Relaxed structures from a DFT study of interstitial H at the Lomer edge dislocation in Si (Fd-3m)

They can include metastable forms and reference structures, such as a clean host or a free molecule. Learned potentials proposed many of the starting structures, and made any amorphous part.

The defect in the dipole's cell (HSi560, net moment 1 μB), relaxed in r2SCAN:
561
Lattice="19.118 -19.3038 -1.9265 19.1181 19.3038 1.9234 0 0 15.3992" pbc="T T T"
Si 19.212 -17.243 -0.002
Si 21.225 -15.863 -0.002
Si 17.41 -15.826 -0.002
Si 15.892 -11.68 -0.001
Si 19.629 -11.736 -0.002
Si 23.466 -11.735 -0.003
Si 12.125 -11.559 -0.001
Si 25.442 -10.373 -0.005
Si 10.193 -10.295 -0.001
Si 14.047 -10.294 -0.001
Si 17.781 -10.319 -0.002
Si 21.549 -10.344 -0.003
Si 8.272 -6.475 -0.001
Si 12.111 -6.474 -0.002
Si 15.818 -6.313 -0.002
Si 19.515 -6.198 -0.004
Si 23.372 -6.175 -0.008
Si 27.304 -6.07 -0.023
Si 31.258 -6.019 0.011
Si 10.191 -5.239 -0.002
Si 6.491 -5.025 -0.001
Si 13.892 -5.024 -0.002
Si 17.566 -4.816 -0.003
Si 21.374 -4.808 -0.004
Si 25.254 -4.748 -0.008
Si 33.343 -4.732 -0.001
Si 29.236 -4.618 -0.028
Si 9.004 -1.245 -0.002
Si 11.384 -1.245 -0.001
Si 5.421 -0.764 -0.002
Si 14.969 -0.763 -0.003
Si 1.56 -0.705 -0.003
Si 18.836 -0.708 -0.003
Si 22.702 -0.666 -0.004
Si 35.937 -0.657 -0.009
Si 26.636 -0.548 -0.007
Si 18.872 -18.586 1.925
Si 17.59 -14.474 1.925
Si 21.399 -14.494 1.923
Si 19.538 -13.1 1.923
Si 23.397 -13.135 1.923
Si 15.829 -12.99 1.925
Si 10.192 -9.014 1.924
Si 14.046 -9.011 1.924
Si 17.777 -8.985 1.924
Si 21.544 -8.956 1.922
Si 25.436 -8.941 1.922
Si 29.304 -8.925 1.922
Si 8.261 -7.749 1.924
Si 12.122 -7.748 1.924
Si 15.888 -7.624 1.924
Si 19.619 -7.562 1.923
Si 23.458 -7.571 1.922
Si 27.358 -7.492 1.922
Si 10.194 -3.994 1.924
Si 6.592 -3.725 1.924
Si 13.797 -3.724 1.923
Si 17.366 -3.461 1.923
Si 21.165 -3.443 1.922
Si 25.046 -3.364 1.922
Si 33.608 -3.35 1.923
Si 28.922 -3.289 1.923
Si 8.509 -2.478 1.923
Si 11.88 -2.478 1.924
H 30.35 -2.344 1.923
Si 5.004 -2.097 1.924
Si 15.387 -2.096 1.923
Si 19.167 -2.053 1.923
Si 22.988 -2.024 1.923
Si 35.653 -2.013 1.922
Si 26.895 -1.92 1.923
Si 31.992 -1.683 1.922
Si 7.944 1.897 1.924
Si 12.446 1.897 1.923
Si 3.947 2.025 1.924
Si 16.445 2.024 1.923
Si 20.302 2.056 1.923
Si 24.099 2.099 1.923
Si 34.549 2.123 1.922
Si 27.633 2.466 1.922
Si 31.011 2.487 1.923
Si 10.195 3.114 1.923
Si 6.05 3.346 1.923
Si 14.34 3.345 1.924
Si 18.286 3.44 1.923
Si 22.113 3.461 1.923
Si 25.707 3.712 1.923
Si 32.934 3.729 1.923
Si 29.314 3.991 1.923
Si 8.255 7.485 1.923
Si 12.128 7.488 1.924
Si 16.034 7.574 1.924
Si 19.878 7.563 1.923
Si 23.614 7.619 1.923
Si 27.38 7.744 1.923
Si 10.19 8.93 1.923
Si 14.054 8.94 1.924
Si 17.954 8.958 1.924
Si 21.724 8.982 1.923
Si 25.456 9.007 1.923
Si 23.683 12.991 1.922
Si 16.113 13.139 1.923
Si 19.98 13.107 1.922
Si 18.121 14.501 1.924
Si 21.933 14.487 1.923
Si 21.225 -15.863 3.849
Si 19.629 -11.736 3.849
Si 23.466 -11.734 3.848
Si 12.124 -11.559 3.849
Si 25.442 -10.372 3.849
Si 10.192 -10.294 3.849
Si 14.047 -10.295 3.849
Si 17.781 -10.319 3.849
Si 21.549 -10.344 3.848
Si 8.272 -6.475 3.849
Si 12.11 -6.474 3.849
Si 15.817 -6.312 3.849
Si 19.515 -6.197 3.849
Si 31.258 -6.019 3.835
Si 10.191 -5.239 3.849
Si 6.491 -5.025 3.849
Si 13.892 -5.024 3.849
Si 17.566 -4.816 3.848
Si 21.374 -4.808 3.849
Si 33.342 -4.732 3.847
Si 9.004 -1.245 3.849
Si 11.384 -1.245 3.849
Si 14.969 -0.763 3.849
Si 18.836 -0.708 3.849
Si 22.702 -0.666 3.85
Si 7.552 0.547 3.849
Si 12.838 0.547 3.849
Si 16.776 0.671 3.849
Si 20.645 0.713 3.849
Si 24.513 0.766 3.85
Si 28.131 1.219 3.839
Si 30.52 1.245 3.842
Si 10.194 4.575 3.849
Si 6.172 4.743 3.849
Si 14.216 4.743 3.849
Si 18.108 4.81 3.848
Si 21.926 4.816 3.848
Si 25.611 5.016 3.846
Si 33.02 5.026 3.85
Si 29.312 5.236 3.848
Si 8.232 6.038 3.849
Si 12.154 6.04 3.849
Si 16.107 6.171 3.849
Si 19.974 6.196 3.848
Si 23.682 6.305 3.847
Si 27.391 6.469 3.848
Si 31.233 6.471 3.847
Si 17.955 10.349 3.849
Si 21.724 10.318 3.848
Si 25.456 10.291 3.848
Si 14.054 10.376 3.849
Si 16.037 11.738 3.849
Si 19.88 11.741 3.848
Si 23.613 11.679 3.847
Si 12.123 11.824 3.849
Si 22.143 15.842 3.848
Si 18.353 15.869 3.849
Si 20.348 17.257 3.848
Si 19.212 -17.243 3.851
Si 17.418 -15.816 3.86
Si 15.892 -11.679 3.85
Si 23.372 -6.175 3.852
Si 27.303 -6.071 3.868
Si 25.254 -4.748 3.853
Si 29.236 -4.619 3.874
Si 5.421 -0.764 3.85
Si 1.56 -0.705 3.852
Si 35.937 -0.657 3.853
Si 26.636 -0.548 3.852
Si 32.079 -0.458 3.9
Si 3.617 0.672 3.851
Si 34.169 0.822 3.879
Si 18.856 -18.59 5.773
Si 17.593 -14.469 5.782
Si 21.399 -14.494 5.774
Si 19.541 -13.097 5.777
Si 23.397 -13.135 5.774
Si 15.826 -12.992 5.775
Si 10.191 -9.015 5.774
Si 14.045 -9.011 5.774
Si 17.776 -8.984 5.774
Si 21.543 -8.956 5.774
Si 25.432 -8.948 5.782
Si 29.307 -8.922 5.772
Si 8.261 -7.75 5.774
Si 12.122 -7.748 5.774
Si 15.887 -7.624 5.774
Si 19.619 -7.563 5.774
Si 23.458 -7.573 5.776
Si 27.351 -7.505 5.786
Si 10.193 -3.993 5.774
Si 6.585 -3.724 5.774
Si 13.802 -3.723 5.774
Si 17.381 -3.459 5.773
Si 21.204 -3.436 5.773
Si 25.147 -3.343 5.773
Si 33.475 -3.337 5.772
Si 29.303 -3.102 5.759
Si 8.505 -2.478 5.773
Si 11.881 -2.478 5.774
Si 4.991 -2.098 5.774
Si 15.396 -2.097 5.773
Si 19.189 -2.052 5.773
Si 23.043 -2.019 5.773
Si 35.582 -2.014 5.772
Si 27.042 -1.896 5.773
Si 31.587 -1.884 5.76
Si 7.944 1.897 5.774
Si 12.446 1.897 5.774
Si 3.948 2.025 5.776
Si 16.445 2.024 5.774
Si 20.301 2.057 5.774
Si 24.098 2.099 5.774
Si 34.563 2.136 5.797
Si 27.63 2.463 5.763
Si 31.006 2.478 5.771
Si 10.195 3.114 5.774
Si 6.05 3.346 5.774
Si 14.34 3.345 5.774
Si 18.285 3.44 5.774
Si 22.112 3.461 5.774
Si 25.706 3.711 5.769
Si 32.93 3.723 5.774
Si 29.312 3.987 5.77
Si 8.255 7.485 5.774
Si 12.129 7.488 5.774
Si 16.034 7.574 5.774
Si 19.878 7.563 5.773
Si 23.614 7.618 5.772
Si 27.379 7.743 5.773
Si 10.19 8.93 5.774
Si 14.054 8.941 5.773
Si 17.954 8.958 5.773
Si 21.725 8.981 5.772
Si 25.456 9.007 5.773
Si 23.683 12.991 5.773
Si 16.113 13.139 5.774
Si 19.98 13.107 5.774
Si 18.121 14.501 5.773
Si 21.933 14.487 5.773
Si 19.204 -17.247 7.698
Si 21.219 -15.866 7.697
Si 17.397 -15.836 7.697
Si 15.89 -11.679 7.699
Si 19.632 -11.73 7.699
Si 23.465 -11.736 7.701
Si 12.122 -11.56 7.699
Si 25.442 -10.376 7.703
Si 14.045 -10.295 7.699
Si 17.78 -10.319 7.699
Si 21.552 -10.342 7.699
Si 8.272 -6.474 7.699
Si 12.112 -6.473 7.699
Si 15.821 -6.311 7.699
Si 19.524 -6.194 7.698
Si 23.389 -6.167 7.698
Si 27.345 -6.033 7.695
Si 31.273 -6.026 7.694
Si 10.192 -5.239 7.699
Si 6.49 -5.025 7.699
Si 13.894 -5.024 7.699
Si 17.572 -4.816 7.698
Si 21.387 -4.806 7.698
Si 25.28 -4.74 7.698
Si 33.34 -4.735 7.696
Si 29.31 -4.563 7.692
Si 9.003 -1.245 7.698
Si 11.384 -1.245 7.699
Si 5.415 -0.765 7.699
Si 14.972 -0.764 7.698
Si 1.546 -0.707 7.7
Si 18.842 -0.709 7.698
Si 22.714 -0.666 7.698
Si 35.912 -0.663 7.698
Si 26.659 -0.545 7.698
Si 31.969 -0.54 7.694
Si 7.548 0.546 7.699
Si 12.839 0.546 7.698
Si 3.609 0.67 7.699
Si 16.779 0.67 7.698
Si 20.651 0.712 7.698
Si 24.524 0.765 7.698
Si 34.108 0.774 7.697
Si 28.124 1.239 7.695
Si 30.507 1.244 7.695
Si 10.194 4.576 7.699
Si 6.173 4.743 7.699
Si 14.216 4.744 7.699
Si 18.108 4.811 7.698
Si 21.925 4.817 7.698
Si 25.611 5.015 7.694
Si 33.016 5.025 7.698
Si 29.311 5.232 7.696
Si 8.233 6.039 7.7
Si 12.155 6.04 7.699
Si 16.107 6.172 7.699
Si 19.974 6.197 7.698
Si 23.683 6.304 7.696
Si 27.391 6.468 7.697
Si 31.23 6.47 7.697
Si 17.956 10.348 7.699
Si 21.725 10.316 7.698
Si 25.456 10.29 7.698
Si 14.053 10.38 7.696
Si 16.039 11.737 7.698
Si 19.882 11.739 7.699
Si 23.614 11.678 7.698
Si 12.124 11.835 7.692
Si 22.123 15.843 7.698
Si 18.301 15.87 7.699
Si 20.317 17.254 7.698
Si 18.856 -18.59 9.623
Si 17.592 -14.471 9.613
Si 21.397 -14.497 9.621
Si 19.539 -13.099 9.618
Si 23.394 -13.14 9.621
Si 15.826 -12.993 9.622
Si 10.192 -9.014 9.623
Si 14.046 -9.011 9.623
Si 17.779 -8.983 9.623
Si 21.549 -8.952 9.623
Si 25.446 -8.932 9.622
Si 29.311 -8.92 9.622
Si 8.261 -7.749 9.624
Si 12.122 -7.748 9.623
Si 15.889 -7.623 9.623
Si 19.623 -7.561 9.622
Si 23.465 -7.568 9.622
Si 27.373 -7.477 9.622
Si 10.192 -3.993 9.623
Si 6.583 -3.723 9.623
Si 13.802 -3.722 9.623
Si 17.383 -3.459 9.622
Si 21.209 -3.436 9.622
Si 25.156 -3.341 9.622
Si 33.467 -3.338 9.622
Si 29.311 -3.106 9.622
Si 8.504 -2.478 9.623
Si 11.881 -2.478 9.624
Si 4.989 -2.099 9.624
Si 15.397 -2.097 9.623
Si 19.192 -2.052 9.623
Si 23.049 -2.02 9.622
Si 35.574 -2.017 9.622
Si 27.052 -1.895 9.622
Si 31.573 -1.89 9.621
Si 7.942 1.896 9.623
Si 12.447 1.897 9.623
Si 3.943 2.023 9.624
Si 16.446 2.023 9.623
Si 20.303 2.056 9.623
Si 24.101 2.098 9.623
Si 34.528 2.105 9.621
Si 27.625 2.472 9.622
Si 31.004 2.475 9.623
Si 10.194 3.113 9.623
Si 6.048 3.344 9.623
Si 14.341 3.345 9.623
Si 18.286 3.44 9.623
Si 22.114 3.46 9.623
Si 25.703 3.717 9.622
Si 32.925 3.722 9.622
Si 29.313 3.988 9.622
Si 8.257 7.487 9.624
Si 12.13 7.489 9.624
Si 16.034 7.576 9.623
Si 19.878 7.563 9.623
Si 23.615 7.616 9.622
Si 27.379 7.742 9.622
Si 10.193 8.932 9.624
Si 14.054 8.943 9.622
Si 17.955 8.958 9.623
Si 21.726 8.98 9.623
Si 25.456 9.006 9.622
Si 29.309 9.009 9.622
Si 23.681 12.992 9.622
Si 16.113 13.14 9.623
Si 19.978 13.108 9.623
Si 18.116 14.499 9.623
Si 21.93 14.487 9.623
Si 19.211 -17.243 11.545
Si 21.224 -15.865 11.546
Si 17.418 -15.816 11.535
Si 15.892 -11.68 11.547
Si 19.628 -11.737 11.545
Si 23.464 -11.737 11.543
Si 12.124 -11.559 11.548
Si 25.441 -10.376 11.54
Si 10.192 -10.295 11.548
Si 14.047 -10.295 11.547
Si 17.78 -10.32 11.546
Si 21.549 -10.346 11.544
Si 8.272 -6.474 11.548
Si 12.112 -6.473 11.548
Si 15.821 -6.311 11.548
Si 19.524 -6.195 11.547
Si 23.389 -6.167 11.546
Si 27.345 -6.032 11.549
Si 10.192 -5.239 11.548
Si 6.49 -5.025 11.548
Si 13.894 -5.024 11.548
Si 17.572 -4.816 11.547
Si 21.387 -4.807 11.547
Si 25.28 -4.74 11.546
Si 33.34 -4.735 11.549
Si 9.003 -1.245 11.548
Si 11.384 -1.245 11.548
Si 5.415 -0.765 11.548
Si 14.972 -0.764 11.547
Si 1.546 -0.707 11.548
Si 18.842 -0.709 11.547
Si 22.714 -0.666 11.547
Si 35.912 -0.663 11.545
Si 26.659 -0.545 11.547
Si 31.97 -0.541 11.549
Si 7.548 0.546 11.548
Si 12.839 0.546 11.548
Si 3.609 0.67 11.549
Si 16.779 0.67 11.547
Si 20.651 0.712 11.547
Si 24.524 0.765 11.547
Si 34.108 0.774 11.545
Si 28.124 1.239 11.548
Si 10.195 4.575 11.548
Si 6.173 4.742 11.547
Si 14.216 4.744 11.548
Si 18.107 4.811 11.548
Si 21.925 4.816 11.547
Si 25.611 5.014 11.55
Si 33.015 5.024 11.547
Si 29.311 5.232 11.548
Si 8.234 6.038 11.548
Si 12.155 6.04 11.548
Si 16.106 6.173 11.548
Si 19.974 6.196 11.548
Si 23.683 6.304 11.548
Si 27.391 6.467 11.547
Si 31.23 6.469 11.547
Si 17.955 10.349 11.548
Si 21.725 10.317 11.547
Si 25.456 10.291 11.547
Si 14.056 10.377 11.548
Si 16.038 11.738 11.548
Si 19.881 11.74 11.548
Si 23.613 11.679 11.547
Si 12.129 11.83 11.549
Si 22.12 15.843 11.548
Si 18.296 15.869 11.548
Si 20.313 17.252 11.547
Si 31.273 -6.026 11.55
Si 29.31 -4.563 11.553
Si 30.507 1.243 11.551
Si 34.563 2.135 13.445
Si 18.872 -18.586 13.471
Si 17.59 -14.474 13.47
Si 21.399 -14.494 13.471
Si 19.538 -13.1 13.471
Si 23.397 -13.135 13.47
Si 15.829 -12.99 13.472
Si 10.192 -9.015 13.473
Si 14.045 -9.012 13.472
Si 17.777 -8.985 13.471
Si 21.542 -8.958 13.469
Si 25.432 -8.949 13.462
Si 29.307 -8.922 13.472
Si 8.261 -7.75 13.473
Si 12.122 -7.749 13.472
Si 15.888 -7.624 13.472
Si 19.619 -7.564 13.47
Si 23.457 -7.575 13.467
Si 27.351 -7.505 13.458
Si 10.193 -3.993 13.473
Si 6.585 -3.724 13.473
Si 13.802 -3.723 13.472
Si 17.381 -3.459 13.472
Si 21.204 -3.436 13.471
Si 25.147 -3.343 13.471
Si 33.475 -3.336 13.474
Si 29.303 -3.101 13.485
Si 8.505 -2.478 13.473
Si 11.881 -2.478 13.473
Si 4.991 -2.098 13.474
Si 15.396 -2.097 13.472
Si 19.189 -2.052 13.472
Si 23.043 -2.019 13.471
Si 35.582 -2.014 13.471
Si 27.042 -1.897 13.472
Si 31.588 -1.884 13.484
Si 7.944 1.897 13.472
Si 12.447 1.897 13.473
Si 3.947 2.024 13.472
Si 16.445 2.024 13.472
Si 20.301 2.057 13.471
Si 24.098 2.099 13.471
Si 27.63 2.462 13.481
Si 31.005 2.478 13.475
Si 10.195 3.113 13.472
Si 6.05 3.345 13.472
Si 14.34 3.346 13.473
Si 18.285 3.44 13.472
Si 22.112 3.461 13.472
Si 25.707 3.711 13.476
Si 32.93 3.723 13.471
Si 29.312 3.987 13.474
Si 8.257 7.486 13.472
Si 12.129 7.488 13.473
Si 16.034 7.575 13.474
Si 19.878 7.563 13.472
Si 23.614 7.618 13.472
Si 27.379 7.743 13.472
Si 10.193 8.932 13.473
Si 14.054 8.943 13.475
Si 17.955 8.958 13.473
Si 21.725 8.981 13.472
Si 25.456 9.006 13.472
Si 23.681 12.992 13.472
Si 16.113 13.14 13.474
Si 19.979 13.108 13.473
Si 18.116 14.498 13.473
Si 21.93 14.487 13.473
Si 32.079 -0.458 15.343
Si 7.552 0.547 15.398
Si 12.838 0.547 15.397
Si 3.617 0.672 15.397
Si 16.776 0.671 15.397
Si 20.644 0.713 15.396
Si 24.513 0.766 15.396
Si 34.169 0.821 15.365
Si 28.131 1.219 15.405
Si 30.52 1.245 15.405
Si 10.194 4.575 15.398
Si 6.173 4.743 15.397
Si 14.216 4.744 15.398
Si 18.108 4.81 15.398
Si 21.925 4.816 15.397
Si 25.611 5.016 15.398
Si 33.02 5.026 15.395
Si 29.312 5.236 15.397
Si 8.233 6.038 15.397
Si 12.155 6.04 15.398
Si 16.107 6.172 15.398
Si 19.974 6.196 15.398
Si 23.682 6.305 15.398
Si 27.391 6.469 15.397
Si 31.233 6.471 15.396
Si 17.956 10.348 15.398
Si 21.725 10.317 15.396
Si 25.456 10.29 15.397
Si 14.053 10.379 15.401
Si 16.039 11.737 15.398
Si 19.881 11.74 15.397
Si 23.614 11.678 15.396
Si 12.124 11.835 15.405
Si 22.123 15.843 15.397
Si 18.301 15.87 15.398
Si 20.317 17.254 15.397
